Relaxed structures from a DFT study of acetone adsorbed on bare RuO2(110)

They can include metastable forms and reference structures, such as a clean host or a free molecule. Learned potentials proposed many of the starting structures, and made any amorphous part.

A slab (C3H6O73Ru36, net moment 10.2 μB), relaxed in r2SCAN+rVV10 with the first 36 atoms held:
118
Lattice="11.253 0 0 -4.1649 10.4539 0 0 0 30" pbc="T T F"
O 0 0 5
O 8.683 1.742 5
O 6.114 3.484 5
O 3.544 5.227 5
O 0.975 6.969 5
O -1.594 8.711 5
O 2.367 0.725 6.229
Ru 4.341 0.871 6.229
Ru 9.967 0.871 6.229
O 6.316 1.017 6.229
O -0.202 2.467 6.229
Ru 1.772 2.613 6.229
Ru 7.398 2.613 6.229
O 3.747 2.759 6.229
O 8.481 4.21 6.229
Ru -0.797 4.356 6.229
Ru 4.829 4.356 6.229
O 1.177 4.501 6.229
O 5.911 5.952 6.229
Ru 2.26 6.098 6.229
Ru 7.886 6.098 6.229
O -1.392 6.244 6.229
O 3.342 7.694 6.229
Ru -0.31 7.84 6.229
Ru 5.316 7.84 6.229
O 7.29 7.986 6.229
O 0.773 9.436 6.229
Ru -2.879 9.582 6.229
Ru 2.747 9.582 6.229
O 4.721 9.728 6.229
O 0 0 7.457
O 8.683 1.742 7.457
O 6.114 3.484 7.457
O 3.544 5.227 7.457
O 0.975 6.969 7.457
O -1.594 8.711 7.457
O 4.341 0.871 8.101
O 1.773 2.613 8.1
O -0.798 4.356 8.103
O 7.887 6.098 8.105
O 5.319 7.839 8.105
O 2.744 9.584 8.1
Ru 5.626 0.001 9.325
Ru 3.057 1.743 9.326
Ru 0.488 3.484 9.321
Ru 9.164 5.232 9.334
Ru 6.61 6.964 9.335
Ru 4.031 8.712 9.32
Ru 0 0.001 9.415
O 1.974 0.146 9.38
O 6.71 1.595 9.378
Ru 8.684 1.742 9.416
O -0.595 1.888 9.376
O 4.139 3.339 9.381
Ru 6.114 3.483 9.416
O 8.088 3.631 9.38
O 1.57 5.081 9.376
Ru 3.544 5.227 9.416
O 5.52 5.372 9.382
O -1 6.824 9.38
Ru 0.975 6.969 9.415
O 2.949 7.115 9.376
O 7.685 8.565 9.382
Ru -1.593 8.712 9.416
O 0.381 8.857 9.378
O 5.114 10.309 9.376
O 4.341 0.872 10.568
O 1.772 2.614 10.568
O -0.796 4.356 10.557
O 7.893 6.094 10.589
O 5.31 7.845 10.553
O 2.746 9.584 10.563
O -0.002 0.01 11.342
O 8.686 1.74 11.345
O 6.112 3.472 11.341
O 3.534 5.226 11.342
O 0.978 6.968 11.345
O -1.584 8.719 11.341
Ru 4.34 0.873 12.419
Ru 1.772 2.614 12.418
Ru -0.796 4.356 12.406
Ru 5.316 7.841 12.402
Ru 2.741 9.587 12.415
O 5.915 5.967 12.538
Ru 7.884 6.1 12.482
O 7.279 7.978 12.539
O 2.378 0.744 12.626
O 6.301 1.002 12.626
O -0.19 2.485 12.625
O 3.734 2.744 12.626
O 8.504 4.218 12.586
Ru 4.833 4.361 12.644
O 1.166 4.485 12.625
O -1.392 6.22 12.587
O 3.351 7.719 12.608
O 0.781 9.457 12.626
Ru -2.883 9.578 12.644
O 4.702 9.712 12.608
Ru 9.964 0.869 12.666
Ru 7.407 2.618 12.66
Ru 2.26 6.103 12.666
Ru -0.311 7.832 12.66
O 8.683 1.737 13.786
O 6.126 3.507 13.77
O 3.565 5.252 13.783
O 0.98 6.972 13.786
O -1.611 8.693 13.77
O 7.073 10.427 13.782
O 7.912 6.066 14.588
H 5.24 6.776 14.735
H 6.275 8.273 14.723
C 5.994 7.367 15.278
C 7.213 6.522 15.493
H 5.553 7.677 16.223
H 8.484 5.591 16.933
C 7.592 6.21 16.899
H 6.755 5.703 17.388
H 7.752 7.144 17.443

A slab (C3H6O73Ru36, net moment 10.2 μB), relaxed in r2SCAN+rVV10 with the first 36 atoms held:
118
Lattice="11.253 0 0 -4.1649 10.4539 0 0 0 30" pbc="T T F"
O 0 0 5
O 8.683 1.742 5
O 6.114 3.484 5
O 3.544 5.227 5
O 0.975 6.969 5
O -1.594 8.711 5
O 2.367 0.725 6.229
Ru 4.341 0.871 6.229
Ru 9.967 0.871 6.229
O 6.316 1.017 6.229
O -0.202 2.467 6.229
Ru 1.772 2.613 6.229
Ru 7.398 2.613 6.229
O 3.747 2.759 6.229
O 8.481 4.21 6.229
Ru -0.797 4.356 6.229
Ru 4.829 4.356 6.229
O 1.177 4.501 6.229
O 5.911 5.952 6.229
Ru 2.26 6.098 6.229
Ru 7.886 6.098 6.229
O -1.392 6.244 6.229
O 3.342 7.694 6.229
Ru -0.31 7.84 6.229
Ru 5.316 7.84 6.229
O 7.29 7.986 6.229
O 0.773 9.436 6.229
Ru -2.879 9.582 6.229
Ru 2.747 9.582 6.229
O 4.721 9.728 6.229
O 0 0 7.457
O 8.683 1.742 7.457
O 6.114 3.484 7.457
O 3.544 5.227 7.457
O 0.975 6.969 7.457
O -1.594 8.711 7.457
O 4.341 0.871 8.101
O 1.773 2.612 8.1
O -0.798 4.356 8.103
O 7.886 6.097 8.104
O 5.318 7.838 8.105
O 2.744 9.583 8.1
Ru 5.625 0 9.325
Ru 3.056 1.742 9.326
Ru 0.488 3.483 9.321
Ru 9.163 5.231 9.333
Ru 6.609 6.963 9.335
Ru 4.031 8.711 9.32
Ru -0.001 0 9.415
O 1.974 0.145 9.381
O 6.709 1.594 9.378
Ru 8.683 1.741 9.415
O -0.595 1.888 9.377
O 4.138 3.338 9.38
Ru 6.113 3.482 9.416
O 8.087 3.63 9.381
O 1.569 5.08 9.376
Ru 3.543 5.226 9.416
O 5.519 5.371 9.383
O -1 6.823 9.379
Ru 0.974 6.968 9.416
O 2.948 7.114 9.377
O 7.685 8.565 9.381
Ru -1.594 8.711 9.416
O 0.381 8.856 9.379
O 5.113 10.308 9.375
O 4.341 0.871 10.568
O 1.772 2.613 10.568
O -0.796 4.356 10.556
O 7.893 6.096 10.59
O 5.311 7.845 10.552
O 2.745 9.583 10.564
O -0.004 0.007 11.342
O 8.684 1.736 11.344
O 6.11 3.469 11.341
O 3.532 5.223 11.343
O 0.976 6.965 11.345
O -1.586 8.715 11.342
Ru 4.339 0.87 12.419
Ru 1.77 2.611 12.418
Ru -0.798 4.352 12.406
Ru 5.314 7.838 12.402
Ru 2.74 9.584 12.415
O 5.913 5.965 12.537
Ru 7.883 6.096 12.482
O 7.277 7.975 12.545
O 2.377 0.741 12.625
O 6.3 0.999 12.628
O -0.191 2.482 12.623
O 3.733 2.741 12.627
O 8.503 4.214 12.576
Ru 4.831 4.358 12.643
O 1.164 4.482 12.627
O -1.394 6.217 12.593
O 3.349 7.715 12.607
O 0.779 9.454 12.625
Ru -2.884 9.575 12.646
O 4.701 9.709 12.611
Ru 9.964 0.866 12.666
Ru 7.406 2.615 12.658
Ru 2.258 6.1 12.666
Ru -0.313 7.83 12.661
O 8.683 1.736 13.785
O 6.124 3.505 13.771
O 3.563 5.25 13.784
O 0.979 6.97 13.786
O -1.612 8.691 13.771
O 7.073 10.427 13.782
O 7.879 5.997 14.587
H 6.266 8.162 14.708
H 5.159 6.72 14.78
C 5.958 7.283 15.29
C 7.126 6.367 15.488
H 5.555 7.626 16.241
H 8.216 5.175 16.881
C 7.377 5.865 16.866
H 6.471 5.371 17.23
H 7.561 6.71 17.534

A slab (C3H6O73Ru36, net moment 10.2 μB), relaxed in r2SCAN+rVV10 with the first 36 atoms held:
118
Lattice="11.253 0 0 -4.1649 10.4539 0 0 0 30" pbc="T T F"
O 0 0 5
O 8.683 1.742 5
O 6.114 3.484 5
O 3.544 5.227 5
O 0.975 6.969 5
O -1.594 8.711 5
O 2.367 0.725 6.229
Ru 4.341 0.871 6.229
Ru 9.967 0.871 6.229
O 6.316 1.017 6.229
O -0.202 2.467 6.229
Ru 1.772 2.613 6.229
Ru 7.398 2.613 6.229
O 3.747 2.759 6.229
O 8.481 4.21 6.229
Ru -0.797 4.356 6.229
Ru 4.829 4.356 6.229
O 1.177 4.501 6.229
O 5.911 5.952 6.229
Ru 2.26 6.098 6.229
Ru 7.886 6.098 6.229
O -1.392 6.244 6.229
O 3.342 7.694 6.229
Ru -0.31 7.84 6.229
Ru 5.316 7.84 6.229
O 7.29 7.986 6.229
O 0.773 9.436 6.229
Ru -2.879 9.582 6.229
Ru 2.747 9.582 6.229
O 4.721 9.728 6.229
O 0 0 7.457
O 8.683 1.742 7.457
O 6.114 3.484 7.457
O 3.544 5.227 7.457
O 0.975 6.969 7.457
O -1.594 8.711 7.457
O 4.342 0.87 8.101
O 1.774 2.611 8.1
O -0.8 4.356 8.104
O 7.885 6.098 8.104
O 5.317 7.839 8.103
O 2.745 9.582 8.1
Ru 5.627 -0.001 9.326
Ru 3.058 1.741 9.325
Ru 0.488 3.484 9.32
Ru 9.162 5.232 9.335
Ru 6.609 6.964 9.333
Ru 4.031 8.711 9.321
Ru -0.001 -0.001 9.415
O 1.974 0.146 9.379
O 6.709 1.595 9.38
Ru 8.684 1.741 9.416
O -0.595 1.887 9.377
O 4.138 3.338 9.377
Ru 6.112 3.483 9.416
O 8.086 3.631 9.383
O 1.57 5.08 9.375
Ru 3.544 5.226 9.415
O 5.519 5.371 9.381
O -1.001 6.824 9.381
Ru 0.975 6.968 9.415
O 2.949 7.115 9.377
O 7.684 8.565 9.379
Ru -1.595 8.712 9.416
O 0.38 8.857 9.381
O 5.114 10.307 9.375
O 4.343 0.87 10.568
O 1.773 2.613 10.564
O -0.791 4.353 10.552
O 7.882 6.105 10.59
O 5.316 7.842 10.556
O 2.747 9.582 10.567
O 11.249 0 11.345
O 8.685 1.73 11.343
O 6.101 3.474 11.341
O 3.538 5.225 11.344
O 0.982 6.968 11.342
O -1.595 8.721 11.342
Ru 4.342 0.868 12.419
Ru 1.776 2.608 12.415
Ru -0.798 4.353 12.401
Ru 5.313 7.839 12.405
Ru 2.746 9.58 12.418
O 8.492 4.216 12.536
Ru 7.885 6.095 12.483
O -1.398 6.227 12.547
O 2.381 0.738 12.624
O 6.304 0.997 12.627
O -0.185 2.482 12.607
Ru 7.4 2.616 12.643
O 3.737 2.738 12.629
O 1.166 4.476 12.611
O 5.907 5.974 12.574
O 3.352 7.71 12.622
Ru -0.315 7.834 12.646
O 7.266 7.975 12.594
O 0.783 9.451 12.625
O 4.708 9.71 12.627
Ru 9.972 0.871 12.666
Ru 4.828 4.363 12.658
Ru 2.257 6.092 12.666
Ru -2.888 9.576 12.661
O 0 0.005 13.786
O 8.698 1.768 13.784
O 6.129 3.502 13.771
O 3.54 5.225 13.785
O 0.957 6.946 13.782
O -1.607 8.689 13.771
O 7.78 6.039 14.586
H -0.874 5.352 14.714
H 9.473 3.776 14.785
C -1.569 4.731 15.293
C 8.386 5.453 15.484
H -1.104 4.492 16.248
C 7.788 5.442 16.847
H 6.828 5.95 16.853
H 7.671 4.403 17.168
H 8.478 5.912 17.553

A slab (C3H6O73Ru36, net moment 5.6 μB), relaxed in rev-vdW-DF2 with the first 36 atoms held:
118
Lattice="11.316 0 0 -4.1882 10.5124 0 0 0 30.168" pbc="T T F"
O 0 0 5.028
O 8.732 1.752 5.028
O 6.148 3.503 5.028
O 3.564 5.256 5.028
O 0.981 7.008 5.028
O -1.603 8.76 5.028
O 2.38 0.729 6.264
Ru 4.365 0.876 6.264
Ru 10.023 0.876 6.264
O 6.351 1.023 6.264
O -0.203 2.481 6.264
Ru 1.782 2.628 6.264
Ru 7.439 2.628 6.264
O 3.768 2.775 6.264
O 8.528 4.234 6.264
Ru -0.802 4.38 6.264
Ru 4.856 4.38 6.264
O 1.184 4.526 6.264
O 5.944 5.985 6.264
Ru 2.273 6.132 6.264
Ru 7.93 6.132 6.264
O -1.4 6.279 6.264
O 3.361 7.737 6.264
Ru -0.312 7.884 6.264
Ru 5.346 7.884 6.264
O 7.331 8.031 6.264
O 0.777 9.489 6.264
Ru -2.895 9.636 6.264
Ru 2.762 9.636 6.264
O 4.747 9.783 6.264
O 0 0 7.499
O 8.732 1.752 7.499
O 6.148 3.503 7.499
O 3.564 5.256 7.499
O 0.981 7.008 7.499
O -1.603 8.76 7.499
O 4.365 0.875 8.157
O 1.783 2.626 8.157
O -0.803 4.38 8.16
O 7.93 6.131 8.16
O 5.348 7.882 8.16
O 2.759 9.637 8.156
Ru 5.656 0 9.372
O 1.98 0.138 9.431
O 6.752 1.611 9.429
Ru 3.073 1.751 9.374
O -0.604 1.891 9.428
O 4.167 3.364 9.431
Ru 0.491 3.502 9.369
O 8.127 3.643 9.431
O 1.583 5.116 9.427
Ru 9.215 5.26 9.378
O 5.545 5.393 9.432
O -1.001 6.868 9.43
Ru 6.646 7.002 9.379
O 2.959 7.147 9.428
O 7.733 8.619 9.431
Ru 4.052 8.761 9.367
O 0.377 8.898 9.43
O 5.147 10.373 9.426
Ru -0.001 -0.001 9.456
Ru 8.732 1.751 9.458
Ru 6.148 3.501 9.457
Ru 3.563 5.255 9.456
Ru 0.98 7.007 9.458
Ru -1.603 8.759 9.457
O 4.364 0.875 10.602
O 1.782 2.626 10.602
O -0.802 4.379 10.592
O 7.935 6.128 10.622
O 5.34 7.888 10.586
O 2.76 9.636 10.598
O 11.312 0.004 11.39
O 8.733 1.748 11.392
O 6.15 3.491 11.389
O 3.555 5.254 11.39
O 0.98 7.005 11.393
O -1.595 8.759 11.389
Ru 4.363 0.875 12.477
Ru 1.781 2.625 12.478
Ru -0.802 4.377 12.467
Ru 7.927 6.13 12.541
Ru 5.346 7.88 12.459
Ru 2.757 9.636 12.475
O 2.392 0.747 12.632
O 6.333 0.999 12.633
O -0.19 2.5 12.635
O 3.752 2.753 12.632
O 8.553 4.246 12.606
O 1.168 4.502 12.636
O 5.949 6 12.567
O -1.407 6.246 12.609
O 3.374 7.761 12.621
O 7.317 8.015 12.57
O 0.788 9.511 12.633
O 4.727 9.757 12.623
Ru 10.024 0.867 12.704
Ru 7.445 2.631 12.696
Ru 4.856 4.384 12.685
Ru 2.277 6.13 12.704
Ru -0.317 7.874 12.696
Ru -2.902 9.629 12.685
O 8.728 1.74 13.797
O 6.157 3.522 13.79
O 3.586 5.278 13.819
O 0.987 7.012 13.796
O -1.62 8.741 13.792
O 7.113 10.481 13.816
O 7.964 6.08 14.64
H 5.263 6.771 14.822
H 6.301 8.278 14.777
C 6.031 7.37 15.352
C 7.258 6.526 15.559
H 5.599 7.694 16.307
H 8.541 5.567 16.985
C 7.652 6.205 16.964
H 6.811 5.71 17.476
H 7.844 7.143 17.51

A slab (C3H6O73Ru36, net moment 7.9 μB), relaxed in vdW-DF2 with the first 36 atoms held:
118
Lattice="11.6063 0 0 -4.2956 10.7821 0 0 0 30.942" pbc="T T F"
O 0 0 5.157
O 8.956 1.797 5.157
O 6.306 3.593 5.157
O 3.655 5.391 5.157
O 1.006 7.188 5.157
O -1.644 8.985 5.157
O 2.441 0.748 6.425
Ru 4.477 0.898 6.425
Ru 10.28 0.898 6.425
O 6.514 1.049 6.425
O -0.208 2.545 6.425
Ru 1.828 2.695 6.425
Ru 7.63 2.695 6.425
O 3.865 2.846 6.425
O 8.747 4.342 6.425
Ru -0.822 4.493 6.425
Ru 4.981 4.493 6.425
O 1.214 4.642 6.425
O 6.097 6.139 6.425
Ru 2.331 6.29 6.425
Ru 8.134 6.29 6.425
O -1.436 6.44 6.425
O 3.447 7.936 6.425
Ru -0.32 8.086 6.425
Ru 5.483 8.086 6.425
O 7.519 8.237 6.425
O 0.797 9.732 6.425
Ru -2.969 9.883 6.425
Ru 2.833 9.883 6.425
O 4.869 10.034 6.425
O 0 0 7.691
O 8.956 1.797 7.691
O 6.306 3.593 7.691
O 3.655 5.391 7.691
O 1.006 7.188 7.691
O -1.644 8.985 7.691
O 4.478 0.899 8.368
O 1.829 2.695 8.367
O -0.825 4.494 8.371
O 8.135 6.289 8.372
O 5.486 8.085 8.369
O 2.831 9.885 8.366
Ru 5.803 0.001 9.619
Ru 3.153 1.797 9.62
Ru 0.504 3.593 9.614
Ru 9.45 5.397 9.628
Ru 6.818 7.181 9.625
Ru 4.157 8.986 9.611
Ru 0 0 9.7
O 2.033 0.146 9.674
O 6.924 1.651 9.674
Ru 8.957 1.796 9.701
O -0.616 1.943 9.67
O 4.272 3.448 9.674
Ru 6.306 3.593 9.702
O 8.338 3.74 9.675
O 1.623 5.244 9.671
Ru 3.655 5.391 9.701
O 5.69 5.536 9.674
O -1.029 7.043 9.676
Ru 1.006 7.188 9.701
O 3.039 7.334 9.669
O 7.93 8.838 9.674
Ru -1.644 8.986 9.702
O 0.389 9.13 9.673
O 5.277 10.636 9.67
O 4.478 0.899 10.886
O 1.828 2.695 10.887
O -0.821 4.491 10.874
O 8.131 6.289 10.913
O 5.482 8.087 10.865
O 2.832 9.884 10.884
O -0.001 0.005 11.681
O 8.96 1.793 11.681
O 6.306 3.591 11.68
O 3.653 5.392 11.681
O 1.012 7.188 11.681
O -1.641 8.989 11.68
Ru 4.478 0.9 12.803
Ru 1.83 2.695 12.807
Ru -0.819 4.492 12.788
Ru 5.482 8.089 12.774
Ru 2.83 9.887 12.804
O 8.779 4.352 12.94
O 6.102 6.168 12.945
Ru 8.138 6.288 12.877
O -1.431 6.409 12.931
O 7.496 8.224 12.94
O 2.458 0.771 12.978
Ru 10.283 0.896 13.045
O 6.498 1.029 12.975
O -0.19 2.57 12.981
Ru 7.64 2.701 13.026
O 3.85 2.824 12.977
Ru 4.983 4.5 13.028
O 1.199 4.619 12.978
Ru 2.334 6.29 13.045
O 3.465 7.964 12.97
Ru -0.32 8.078 13.025
O 0.81 9.757 12.976
Ru -2.975 9.881 13.026
O 4.852 10.008 12.969
O 6.317 3.615 14.147
O -1.66 8.967 14.147
O 8.959 1.788 14.161
O 3.664 5.403 14.176
O 1.014 7.189 14.161
O 7.303 10.768 14.177
O 8.33 6.211 15.05
H 5.735 6.955 15.433
H 6.717 8.448 15.501
C 6.5 7.496 16
C 7.767 6.671 16.056
H 6.118 7.708 16.997
H -2.309 5.824 17.305
C 8.38 6.399 17.406
H 8.583 7.35 17.907
H 7.661 5.858 18.028
